Relaxed structures from a DFT study of interstitial H in amorphous In-Ga-Zn oxide (In:Ga:Zn = 2:2:1)

They can include metastable forms and reference structures, such as a clean host or a free molecule. Learned potentials proposed many of the starting structures, and made any amorphous part.

A periodic cell (Ga28HIn28O98Zn14, charge +1), relaxed in r2SCAN:
169
Lattice="13.0333 0 0 0 13.0333 0 0 0 13.0333" pbc="T T T"
O 0.619 0.282 0.089
Zn 0.689 2.267 0.083
O 11.286 2.524 0.136
O 1.753 6.324 0.266
O 8.124 11.349 0.307
In 7.138 2.655 0.355
O 10.459 5.529 0.442
In 11.761 12.322 0.44
Ga 4.564 0.088 0.519
O 2.386 3.321 0.521
O 5.43 9.766 0.543
Zn 3.398 10.238 0.759
O 6.404 0.792 0.853
Zn 12.846 9.361 1.185
In 8.532 5.869 1.399
Ga 6.801 10.805 1.471
O 3.353 1.073 1.632
Ga 3.089 6.331 1.565
O 11.908 7.679 1.648
O 4.168 4.857 1.848
In 5.673 8.066 1.836
O 12.893 11.145 1.821
O 10.639 0.364 1.911
O 7.518 3.963 1.929
O 3.604 8.038 1.862
Ga 11.373 2.109 1.954
Ga 3.447 2.983 2.018
O 5.351 11.902 2.013
In 1.463 0.176 2.077
O 0.19 2.046 2.159
O 7.457 9.202 2.238
O 2.629 11.242 2.315
O 6.62 6.354 2.49
Ga 5.825 4.655 2.718
O 5.262 2.617 2.793
O 12.671 5.049 2.798
O 10.315 3.282 2.865
Ga 0.203 6.905 2.935
O 1.014 8.848 2.867
In 6.282 0.589 2.985
O 1.985 6.304 3.084
O 9.659 6.277 3.058
O 8.018 11.638 3.124
Ga 9.402 12.877 3.236
Ga 10.939 4.965 3.328
Ga 1.075 10.682 3.319
O 8.192 1.228 3.374
Zn 10.652 7.907 3.357
Zn 8.479 3.082 3.453
O 2.638 3.265 3.713
Zn 2.808 8.381 3.703
O 4.883 9.286 3.735
Zn 0.515 3.474 3.823
O 10.064 9.626 3.849
Ga 8.253 9.898 3.777
In 4.133 11.236 3.822
O 0.779 12.475 3.94
O 12.235 7.413 4.435
O 5.188 4.671 4.52
Zn 4.379 2.703 4.603
O 5.251 12.798 4.587
In 2.876 5.245 4.675
O 10.5 12.596 4.723
O 2.326 10.329 4.831
Zn 12.419 0.336 4.853
O 12.489 2.261 4.942
O 7.958 3.9 5.122
Zn 11.012 10.65 5.148
O 10.871 4.935 5.199
O 3.472 7.243 5.237
In 5.66 8.108 5.206
O 7.393 9.419 5.325
O 0.798 4.87 5.453
Ga 6.511 4.814 5.834
Ga 9.478 4.231 6.094
In 12.313 6.235 6.093
O 6.734 6.612 6.077
O 4.977 2.109 6.249
O 12.653 10.232 6.226
Ga 1.47 10.545 6.483
In 5.82 0.253 6.552
O 3.122 4.493 6.6
Ga 12.018 2.418 6.694
O 7.831 0.735 6.762
In 9.788 12.997 6.833
O 11.838 0.533 6.934
O 9.835 10.876 6.869
O 4.253 12.016 7.11
O 10.261 2.888 7.153
O 10.091 8.22 7.202
O 5.097 8.431 7.188
In 8.283 9.377 7.206
Ga 1.377 4.6 7.265
In 2.939 7.564 7.266
O 1.404 12.138 7.421
O 8.819 5.193 7.502
O 5.945 4.567 7.608
O 1.059 6.521 7.588
O 2.525 9.555 7.668
In 4.051 3.115 7.8
O 0.097 3.296 7.859
In 11.413 9.731 7.874
O 11.479 5.94 8.008
In 4.693 10.231 8.057
Ga 2.919 12.911 8.082
O 2.592 1.652 8.222
Ga 9.652 6.717 8.197
In 6.106 6.76 8.177
O 6.86 10.506 8.306
Zn 12.819 12.612 8.349
Ga 7.763 1.185 8.618
O 7.942 7.703 8.688
O 6.004 0.657 8.784
O 4.06 6.63 8.791
O 9.385 0.422 8.921
In 9.768 3.932 9.006
O 2.125 4.333 9.05
O 7.909 2.923 9.276
Ga 6.467 4.023 9.332
O 11.715 11.303 9.262
O 12.191 8.64 9.444
In 12.795 6.692 9.488
In 1.127 2.561 9.613
O 4.897 3.185 9.679
O 3.497 12.358 9.798
O 0.148 0.708 9.944
Ga 2.969 5.726 9.894
O 9.694 5.897 9.931
O 4.577 9.695 10.039
Ga 7.282 10.456 10.093
Zn 10.157 12.174 10.096
O 6.466 5.681 10.213
Ga 5.186 12.991 10.299
O 1.677 6.961 10.43
O 9.103 10.594 10.364
H 12.399 0.631 10.537
O 10.687 3.079 10.624
Zn 2.86 10.26 10.564
O 1.203 11.056 10.809
In 8.337 7.08 10.932
In 12.454 10.059 10.928
O 6.533 11.915 10.971
O 2.264 1.841 11.222
O 7.199 8.913 11.234
In 4.043 2.844 11.55
O 3.387 4.899 11.474
O 12.191 6.255 11.492
In 1.977 12.849 11.482
O 10.98 0.115 11.607
O 0.429 3.736 11.717
O 4.942 0.98 11.824
Ga 10.219 1.741 11.825
In 5.134 8.732 11.771
In 11.455 4.399 12.06
Ga 5.941 5.541 12.082
Ga 1.638 7.768 12.097
O 8.437 1.582 12.197
O 2.974 9.026 12.217
O 9.774 7.985 12.324
O 0.049 8.611 12.422
In 9.219 9.936 12.353
Zn 7.506 12.896 12.369
O 5.711 3.77 12.47
Ga 1.82 4.694 12.453
O 7.695 5.905 12.567
O 11.217 10.543 12.572
O 3.451 11.912 12.703
O 5.068 6.947 12.805
Ga 11.34 7.15 12.929

A periodic cell (Ga28HIn28O98Zn14, charge +1), relaxed in HSE06:
169
Lattice="13.0333 0 0 0 13.0333 0 0 0 13.0333" pbc="T T T"
O 0.612 0.306 0.109
Zn 0.597 2.301 0.142
O 11.309 2.539 0.152
O 1.776 6.309 0.239
In 7.115 2.63 0.326
O 8.111 11.3 0.315
O 10.464 5.523 0.418
In 11.773 12.315 0.444
Ga 4.563 0.113 0.513
O 5.43 9.742 0.548
O 2.233 3.363 0.624
Zn 3.432 10.28 0.753
O 6.39 0.784 0.856
Zn 12.894 9.338 1.192
In 8.538 5.807 1.377
Ga 6.792 10.779 1.49
O 3.33 1.086 1.607
Ga 3.062 6.266 1.575
O 11.926 7.666 1.638
O 4.165 4.804 1.805
In 5.69 8.005 1.781
O 12.9 11.133 1.808
O 10.618 0.347 1.901
O 7.511 3.91 1.903
O 3.655 7.933 1.889
Ga 11.34 2.092 1.969
Ga 3.404 2.982 2.02
O 5.35 11.898 2.012
In 1.452 0.187 2.081
O 0.141 2.011 2.212
O 7.404 9.179 2.283
O 2.637 11.26 2.311
O 6.63 6.295 2.409
Ga 5.815 4.617 2.685
O 5.244 2.587 2.797
O 12.648 5.034 2.819
O 10.296 3.267 2.883
Ga 0.191 6.88 2.94
O 1.038 8.852 2.873
In 6.263 0.581 2.985
O 9.657 6.259 3.022
O 1.964 6.273 3.085
O 8.029 11.605 3.116
Ga 9.391 12.856 3.238
Ga 10.921 4.95 3.342
Ga 1.089 10.693 3.312
O 8.17 1.194 3.386
Zn 10.651 7.886 3.352
Zn 8.456 3.05 3.46
O 2.63 3.276 3.727
Zn 2.828 8.368 3.689
Zn 0.502 3.462 3.836
O 4.824 9.29 3.761
Ga 8.24 9.879 3.793
In 4.122 11.239 3.828
O 10.041 9.59 3.875
O 0.76 12.484 3.916
O 12.237 7.403 4.434
O 5.193 4.668 4.488
Zn 4.375 2.717 4.601
O 5.258 12.775 4.59
In 2.849 5.248 4.692
O 10.493 12.587 4.723
Zn 12.409 0.353 4.85
O 2.311 10.379 4.832
O 12.482 2.27 4.981
O 7.968 3.913 5.121
O 10.854 4.959 5.205
In 5.638 8.15 5.219
Zn 10.995 10.634 5.159
O 3.447 7.229 5.255
O 7.38 9.434 5.347
O 0.79 4.878 5.474
Ga 6.514 4.845 5.792
O 6.71 6.638 6.04
Ga 9.477 4.242 6.106
In 12.317 6.233 6.09
O 4.965 2.085 6.241
O 12.648 10.234 6.244
Ga 1.466 10.553 6.486
In 5.817 0.245 6.551
O 3.107 4.458 6.585
Ga 12.015 2.419 6.729
O 7.828 0.709 6.756
In 9.783 12.979 6.835
O 9.833 10.879 6.879
O 11.816 0.54 6.95
O 4.269 12.015 7.146
O 10.273 2.929 7.182
O 10.082 8.261 7.245
O 5.088 8.434 7.196
In 8.278 9.387 7.216
Ga 1.377 4.602 7.278
In 2.934 7.568 7.274
O 1.409 12.136 7.441
O 8.826 5.21 7.505
O 5.952 4.594 7.562
O 1.077 6.517 7.602
O 2.535 9.554 7.641
In 4.038 3.094 7.77
O 0.107 3.296 7.879
In 11.42 9.751 7.891
O 11.497 6.004 8
In 4.688 10.222 8.072
Ga 2.923 12.905 8.101
O 2.598 1.645 8.236
Ga 9.657 6.733 8.191
In 6.106 6.764 8.15
O 6.857 10.491 8.317
Zn 12.824 12.634 8.359
Ga 7.768 1.178 8.604
O 7.928 7.698 8.671
O 6.019 0.642 8.786
O 4.064 6.628 8.786
O 9.381 0.411 8.906
In 9.745 3.947 9.018
O 2.143 4.33 9.045
O 7.906 2.922 9.239
Ga 6.481 4.039 9.265
O 11.731 11.313 9.272
O 12.244 8.677 9.442
In 12.809 6.729 9.486
In 1.145 2.578 9.625
O 4.921 3.191 9.611
O 3.499 12.384 9.821
Ga 2.975 5.724 9.892
O 9.695 5.914 9.917
O 0.157 0.739 9.955
O 4.585 9.73 10.056
Ga 7.286 10.463 10.097
Zn 10.178 12.193 10.103
O 6.483 5.669 10.178
Ga 5.2 12.986 10.3
O 1.688 6.951 10.439
O 9.098 10.625 10.378
H 12.412 0.659 10.546
O 10.629 3.108 10.655
Zn 2.901 10.343 10.653
In 8.352 7.095 10.921
In 12.498 10.077 10.931
O 1.217 11.107 10.863
O 6.537 11.914 10.979
O 2.3 1.879 11.228
O 7.209 8.909 11.215
In 4.097 2.846 11.46
O 3.374 4.856 11.462
O 12.178 6.277 11.476
In 1.969 12.908 11.506
O 10.996 0.141 11.62
O 0.412 3.738 11.681
O 4.966 0.997 11.813
In 5.153 8.741 11.758
Ga 10.224 1.753 11.853
In 11.461 4.418 12.036
Ga 5.992 5.535 12.042
Ga 1.668 7.77 12.098
O 8.45 1.56 12.232
O 3.001 9.03 12.237
O 9.782 8.001 12.317
In 9.248 9.948 12.338
O 5.735 3.768 12.422
Ga 1.812 4.664 12.44
O 0.091 8.631 12.416
Zn 7.516 12.867 12.393
O 7.736 5.89 12.534
O 11.229 10.568 12.537
O 5.125 6.949 12.743
O 3.46 11.942 12.686
Ga 11.332 7.147 12.927

A periodic cell (Ga28In28O98Zn14), relaxed in r2SCAN:
168
Lattice="13.0333 0 0 0 13.0333 0 0 0 13.0333" pbc="T T T"
O 0.558 0.3 0.095
Zn 0.718 2.282 0.066
O 11.237 2.503 0.132
O 1.783 6.359 0.272
O 8.136 11.345 0.287
Ga 4.531 0.067 0.449
In 7.11 2.647 0.384
In 11.713 12.312 0.439
O 2.43 3.34 0.537
O 10.464 5.537 0.457
O 5.446 9.755 0.529
O 6.399 0.763 0.835
Zn 3.422 10.235 0.776
Zn 12.81 9.376 1.136
In 8.543 5.883 1.4
Ga 6.808 10.808 1.439
O 3.353 1.049 1.602
Ga 3.115 6.364 1.565
O 11.898 7.69 1.635
O 12.877 11.145 1.814
Ga 11.381 2.108 1.945
O 7.521 3.981 1.932
O 4.175 4.886 1.888
O 3.621 8.07 1.893
In 5.687 8.089 1.87
In 1.448 0.178 2.048
O 10.656 0.364 1.957
Ga 3.472 2.973 2.015
O 5.335 11.88 1.985
O 0.201 2.073 2.149
O 7.468 9.219 2.239
O 2.623 11.245 2.291
O 6.642 6.377 2.502
Ga 5.842 4.68 2.719
O 5.274 2.615 2.76
O 12.684 5.064 2.781
O 1.009 8.844 2.84
O 10.325 3.29 2.858
Ga 0.214 6.925 2.916
In 6.274 0.567 2.952
O 1.998 6.32 3.082
O 9.664 6.283 3.068
O 8.01 11.654 3.129
Ga 10.954 4.975 3.31
Zn 10.661 7.917 3.349
Ga 1.064 10.679 3.286
Ga 9.396 12.893 3.252
O 8.177 1.24 3.36
Zn 8.49 3.088 3.443
O 2.666 3.247 3.715
Zn 2.795 8.388 3.719
Zn 0.524 3.472 3.803
O 4.915 9.312 3.752
O 10.061 9.634 3.843
Ga 8.25 9.913 3.782
In 4.122 11.242 3.808
O 0.786 12.474 3.92
O 12.244 7.412 4.426
O 5.216 4.665 4.519
Zn 4.414 2.693 4.585
O 5.224 12.821 4.565
In 2.903 5.24 4.652
O 10.495 12.595 4.734
O 2.317 10.315 4.796
Zn 12.429 0.32 4.853
O 12.487 2.251 4.912
O 7.979 3.91 5.114
Zn 11.009 10.647 5.149
O 10.899 4.925 5.184
O 3.494 7.243 5.231
In 5.665 8.132 5.233
O 7.409 9.427 5.338
O 0.831 4.864 5.426
Ga 6.535 4.817 5.835
Ga 9.503 4.232 6.081
In 12.34 6.224 6.078
O 6.733 6.617 6.081
O 5.074 2.14 6.219
O 12.651 10.203 6.204
In 5.822 0.24 6.54
Ga 1.465 10.538 6.458
O 3.157 4.516 6.595
Ga 12.027 2.408 6.667
O 7.84 0.706 6.752
In 9.81 12.999 6.842
O 11.859 0.525 6.925
O 9.844 10.88 6.873
O 10.271 2.881 7.137
O 4.26 11.995 7.086
Ga 1.404 4.588 7.244
O 10.085 8.232 7.209
O 5.097 8.43 7.217
In 8.283 9.398 7.234
In 2.945 7.544 7.26
O 1.395 12.131 7.379
O 8.833 5.19 7.483
O 5.967 4.575 7.614
O 1.068 6.506 7.573
O 2.535 9.538 7.613
In 4.115 3.125 7.769
O 0.114 3.298 7.802
In 11.424 9.739 7.873
O 11.482 5.939 7.988
Ga 2.91 12.895 8.046
O 2.677 1.654 8.121
In 4.646 10.224 8.099
Ga 9.654 6.718 8.184
In 6.107 6.759 8.184
O 6.838 10.513 8.298
Zn 12.841 12.67 8.414
Ga 7.771 1.18 8.603
O 7.939 7.696 8.689
O 6.002 0.688 8.759
O 4.058 6.628 8.807
O 9.398 0.433 8.917
In 9.784 3.924 8.995
O 2.12 4.307 9.039
O 7.919 2.925 9.243
Ga 6.482 4.025 9.345
O 11.73 11.295 9.269
O 12.198 8.626 9.428
In 1.171 2.474 9.513
In 12.789 6.676 9.483
O 4.902 3.205 9.681
O 3.508 12.39 9.769
O 0.309 0.676 9.914
Ga 2.958 5.698 9.886
O 9.684 5.89 9.911
O 4.702 9.812 10.117
Ga 7.232 10.459 10.097
Zn 10.175 12.168 10.084
O 6.468 5.681 10.227
O 9.078 10.576 10.309
Ga 5.193 13.027 10.281
O 1.667 6.93 10.426
O 10.674 3.073 10.627
In 8.352 7.083 10.929
In 12.503 10.044 10.909
Zn 3.083 10.539 10.873
O 1.254 10.998 10.874
O 6.565 11.972 10.951
O 7.211 8.902 11.24
O 2.261 1.915 11.254
In 1.743 12.939 11.348
O 3.393 4.918 11.479
O 12.138 6.243 11.459
In 4.042 2.863 11.558
O 4.946 0.998 11.812
Ga 10.191 1.724 11.808
O 0.413 3.787 11.83
In 5.161 8.675 11.777
O 10.635 13.016 11.778
In 11.443 4.381 12.081
Ga 5.95 5.535 12.097
Ga 1.672 7.782 12.069
O 8.382 1.662 12.153
O 3.029 9 12.243
O 9.773 7.99 12.32
In 9.252 9.959 12.3
Zn 7.578 12.922 12.348
O 0.064 8.573 12.403
O 5.696 3.778 12.503
Ga 1.836 4.716 12.484
O 7.701 5.915 12.569
O 11.268 10.479 12.586
O 3.401 11.891 12.609
O 5.065 6.921 12.847
Ga 11.344 7.153 12.909

A periodic cell (Ga28In28O98Zn14), relaxed in HSE06:
168
Lattice="13.0333 0 0 0 13.0333 0 0 0 13.0333" pbc="T T T"
O 0.558 0.315 0.121
Zn 0.621 2.313 0.13
O 11.259 2.52 0.154
O 1.799 6.33 0.242
In 7.086 2.627 0.347
O 8.115 11.302 0.295
Ga 4.533 0.114 0.439
O 10.472 5.534 0.425
O 5.437 9.74 0.533
In 11.731 12.304 0.456
O 2.256 3.385 0.656
O 6.375 0.765 0.84
Zn 3.447 10.303 0.753
Zn 12.851 9.349 1.152
In 8.553 5.816 1.372
Ga 6.792 10.785 1.464
O 3.336 1.075 1.584
Ga 3.076 6.282 1.58
O 11.914 7.672 1.632
O 4.182 4.827 1.826
In 5.701 8.02 1.79
O 12.871 11.121 1.821
O 7.516 3.925 1.905
O 3.674 7.941 1.917
O 10.63 0.348 1.952
Ga 11.345 2.092 1.966
Ga 3.431 2.981 2.018
O 5.336 11.878 1.994
In 1.448 0.198 2.058
O 0.15 2.039 2.202
O 7.409 9.194 2.276
O 2.628 11.266 2.288
O 6.655 6.316 2.412
Ga 5.834 4.643 2.683
O 5.256 2.592 2.766
O 12.659 5.051 2.81
O 1.038 8.841 2.849
O 10.304 3.275 2.883
Ga 0.202 6.904 2.927
In 6.25 0.567 2.954
O 9.66 6.261 3.03
O 1.973 6.277 3.087
O 8.025 11.618 3.119
Ga 10.934 4.958 3.332
Zn 10.658 7.891 3.342
Ga 1.076 10.688 3.282
Ga 9.385 12.87 3.261
O 8.152 1.202 3.379
Zn 8.464 3.053 3.451
O 2.659 3.266 3.732
Zn 2.826 8.379 3.698
Zn 0.511 3.464 3.819
O 4.838 9.312 3.773
Ga 8.237 9.89 3.79
In 4.111 11.248 3.813
O 10.038 9.592 3.869
O 0.769 12.488 3.897
O 12.243 7.406 4.431
O 5.22 4.673 4.483
Zn 4.409 2.714 4.581
O 5.233 12.798 4.57
In 2.87 5.247 4.681
O 10.492 12.584 4.737
O 2.299 10.368 4.801
Zn 12.422 0.339 4.854
O 12.484 2.261 4.957
O 7.989 3.925 5.112
O 10.878 4.954 5.198
In 5.638 8.171 5.236
Zn 10.993 10.628 5.157
O 3.462 7.233 5.252
O 7.389 9.441 5.351
O 0.818 4.874 5.458
Ga 6.539 4.855 5.788
O 6.711 6.65 6.041
Ga 9.5 4.24 6.097
In 12.34 6.226 6.081
O 5.068 2.121 6.207
O 12.646 10.212 6.224
In 5.827 0.239 6.535
Ga 1.46 10.554 6.464
O 3.139 4.484 6.589
O 7.844 0.686 6.747
Ga 12.028 2.407 6.709
In 9.809 12.975 6.847
O 11.839 0.532 6.949
O 9.84 10.877 6.882
O 4.281 12.004 7.119
O 10.286 2.921 7.171
O 10.084 8.265 7.245
O 5.088 8.44 7.216
In 8.281 9.397 7.228
Ga 1.398 4.593 7.268
In 2.938 7.559 7.272
O 1.406 12.138 7.398
O 8.84 5.206 7.491
O 5.977 4.604 7.561
O 1.083 6.51 7.589
O 2.541 9.547 7.598
In 4.114 3.112 7.733
O 0.125 3.295 7.832
In 11.43 9.759 7.89
O 11.502 5.995 7.986
O 2.693 1.658 8.143
In 4.656 10.226 8.1
Ga 2.918 12.9 8.065
Ga 9.661 6.731 8.18
In 6.106 6.772 8.154
O 6.847 10.492 8.312
Zn 12.855 12.69 8.436
Ga 7.78 1.176 8.59
O 7.93 7.696 8.664
O 6.023 0.669 8.76
O 4.062 6.623 8.792
O 9.391 0.412 8.908
In 9.771 3.941 9.012
O 2.127 4.318 9.046
O 7.923 2.926 9.21
Ga 6.509 4.05 9.27
O 11.745 11.305 9.279
O 12.242 8.661 9.429
In 1.197 2.497 9.542
In 12.809 6.714 9.483
O 4.937 3.222 9.606
O 3.512 12.405 9.784
O 0.349 0.704 9.928
Ga 2.966 5.707 9.888
O 9.687 5.909 9.9
O 4.643 9.798 10.1
Ga 7.272 10.463 10.096
Zn 10.204 12.192 10.103
O 6.492 5.678 10.183
O 9.099 10.601 10.341
Ga 5.208 13.007 10.275
O 1.686 6.942 10.434
O 10.621 3.094 10.66
In 8.367 7.102 10.919
In 12.523 10.057 10.92
Zn 3.05 10.548 10.865
O 1.242 11.049 10.927
O 6.563 11.948 10.955
O 7.21 8.9 11.209
O 2.313 1.945 11.271
O 12.139 6.257 11.443
In 1.753 12.984 11.379
In 4.108 2.864 11.452
O 3.382 4.878 11.468
O 10.676 0.007 11.796
O 4.99 1.014 11.789
Ga 10.198 1.733 11.846
O 0.398 3.768 11.778
In 5.163 8.712 11.754
Ga 6.002 5.537 12.047
In 11.453 4.396 12.056
Ga 1.693 7.781 12.084
O 8.395 1.628 12.19
O 9.784 8.008 12.309
O 3.034 9.018 12.265
In 9.28 9.971 12.31
O 5.721 3.782 12.444
O 0.087 8.581 12.404
Zn 7.568 12.891 12.367
Ga 1.827 4.674 12.462
O 7.746 5.896 12.532
O 11.279 10.5 12.572
O 3.416 11.942 12.605
O 5.133 6.941 12.766
Ga 11.346 7.153 12.902

A periodic cell (Ga28HIn28O98Zn14, charge +1), relaxed in r2SCAN:
169
Lattice="13.0333 0 0 0 13.0333 0 0 0 13.0333" pbc="T T T"
O 2.982 11.963 0.117
O 11.438 2.603 0.172
O 1.723 6.392 0.18
O 5.341 9.802 0.231
O 8.084 11.408 0.296
Zn 3.325 10.076 0.379
O 10.732 5.585 0.48
In 11.676 12.417 0.46
Ga 4.441 0.076 0.567
O 2.045 3.529 0.715
O 6.273 0.666 0.903
In 6.934 2.651 0.911
Ga 6.59 10.824 1.165
In 8.838 5.896 1.266
Zn 12.996 9.546 1.259
O 3.336 1.283 1.479
Ga 2.984 6.548 1.514
O 3.38 8.349 1.56
In 1.52 0.171 1.728
O 11.994 7.818 1.721
In 5.479 8.232 1.756
O 0.017 11.436 1.829
O 10.623 0.481 1.942
Ga 3.394 3.156 1.94
O 4.076 5.1 1.854
Ga 11.47 2.175 1.992
O 5.157 11.758 2.006
O 7.462 4.388 2.081
O 7.27 9.376 2.137
O 0.208 1.887 2.394
O 5.266 2.879 2.564
Ga 5.716 4.938 2.804
O 10.326 3.348 2.865
O 12.708 5.108 2.917
O 1.031 9.141 2.933
In 6.36 0.265 2.988
O 8.044 1.5 2.956
O 9.713 6.362 3.046
Ga 0.164 6.956 2.976
O 1.983 6.562 3.103
O 6.069 6.777 3.07
Ga 9.325 0.148 3.212
O 7.995 11.863 3.238
O 2.256 12.086 3.279
Ga 10.966 5.006 3.381
Zn 10.671 8.028 3.375
Zn 8.462 3.287 3.478
Ga 0.885 10.854 3.626
O 2.691 3.352 3.703
O 4.682 9.293 3.716
O 9.931 9.73 3.705
Ga 8.118 10.033 3.652
Zn 2.744 8.499 3.774
Zn 0.588 3.361 3.866
In 4.01 11.25 4.006
Zn 4.487 2.727 4.467
O 12.281 7.573 4.519
O 5.206 4.642 4.598
O 5.275 12.773 4.618
In 2.855 5.29 4.654
O 12.653 11.51 4.778
O 10.248 12.966 4.783
Zn 10.805 10.958 4.876
Zn 12.337 0.335 4.999
In 5.69 7.906 4.978
O 12.6 2.201 5.091
O 2.335 10.212 5.079
O 8.012 3.841 5.235
O 10.859 5.009 5.237
O 7.327 9.403 5.191
O 3.457 7.236 5.258
O 0.823 4.857 5.464
H 12.843 9.054 5.84
Ga 6.547 4.768 5.886
In 12.375 6.246 6.103
O 6.832 6.563 6.081
O 5.01 2.169 6.167
Ga 9.53 4.24 6.182
In 5.774 0.306 6.569
O 3.187 4.594 6.601
O 0.017 9.396 6.733
O 9.938 10.89 6.729
O 7.784 0.774 6.793
Ga 12.075 2.407 6.833
Ga 1.639 10.394 6.761
In 9.748 0.005 6.899
In 8.303 9.332 7.029
O 11.807 0.547 7.082
O 5.173 8.38 7.054
O 4.252 11.968 7.092
O 10.324 2.927 7.248
O 10.084 8.219 7.169
Ga 1.449 4.608 7.282
In 3.059 7.51 7.308
O 1.39 12.023 7.524
O 8.831 5.18 7.587
O 1.132 6.509 7.602
O 5.965 4.569 7.662
In 4.091 3.142 7.768
O 0.167 3.349 7.924
In 4.943 10.197 7.938
O 11.5 6.005 7.988
O 2.722 9.499 8.022
In 11.307 9.754 7.965
In 6.19 6.757 8.138
Ga 2.917 12.862 8.111
O 2.709 1.617 8.172
Ga 9.674 6.727 8.221
O 7.054 10.523 8.23
Zn 12.836 12.7 8.502
Ga 7.695 1.149 8.659
O 7.979 7.703 8.693
O 5.933 0.613 8.782
O 4.181 6.716 8.927
O 9.307 0.37 8.953
O 2.332 4.254 9.011
In 9.729 3.912 9.095
O 7.895 2.878 9.319
O 11.692 11.336 9.303
Ga 6.492 4.026 9.389
In 12.812 6.738 9.447
In 1.249 2.517 9.623
O 12.056 8.641 9.553
O 4.95 3.132 9.68
O 3.473 12.293 9.828
Ga 3.071 5.667 9.908
O 0.432 0.678 9.957
O 9.754 5.921 9.974
O 4.865 9.913 9.978
Zn 2.852 10.119 10.073
Ga 7.382 10.46 10.065
Zn 10.166 12.242 10.186
O 6.517 5.648 10.307
Ga 5.207 12.839 10.297
O 1.688 6.843 10.368
O 9.21 10.542 10.379
O 10.572 3.111 10.764
O 1.267 10.907 10.787
O 6.741 12.006 10.91
In 8.402 7.108 10.968
In 12.445 10.1 10.967
O 7.28 8.909 11.223
In 1.839 12.825 11.339
O 2.327 1.891 11.402
In 4.183 2.752 11.547
O 0.497 3.843 11.499
O 3.479 4.857 11.511
O 12.249 6.361 11.473
In 5.181 8.596 11.527
O 4.841 0.761 11.834
O 3.031 8.931 11.788
O 10.47 0.095 11.881
In 11.56 4.469 11.989
Ga 1.615 7.774 11.961
Ga 10.102 1.862 12.062
Ga 5.993 5.477 12.169
Zn 7.593 0.035 12.396
Ga 1.854 4.74 12.402
In 9.256 9.98 12.397
O 9.8 7.996 12.498
O 0.098 8.665 12.499
O 8.341 1.837 12.583
O 5.731 3.715 12.608
O 7.741 5.963 12.625
O 11.272 10.552 12.678
Zn 0.728 2.305 12.84
O 5.162 6.969 12.827
O 0.451 0.39 12.945
Ga 11.505 7.285 12.946
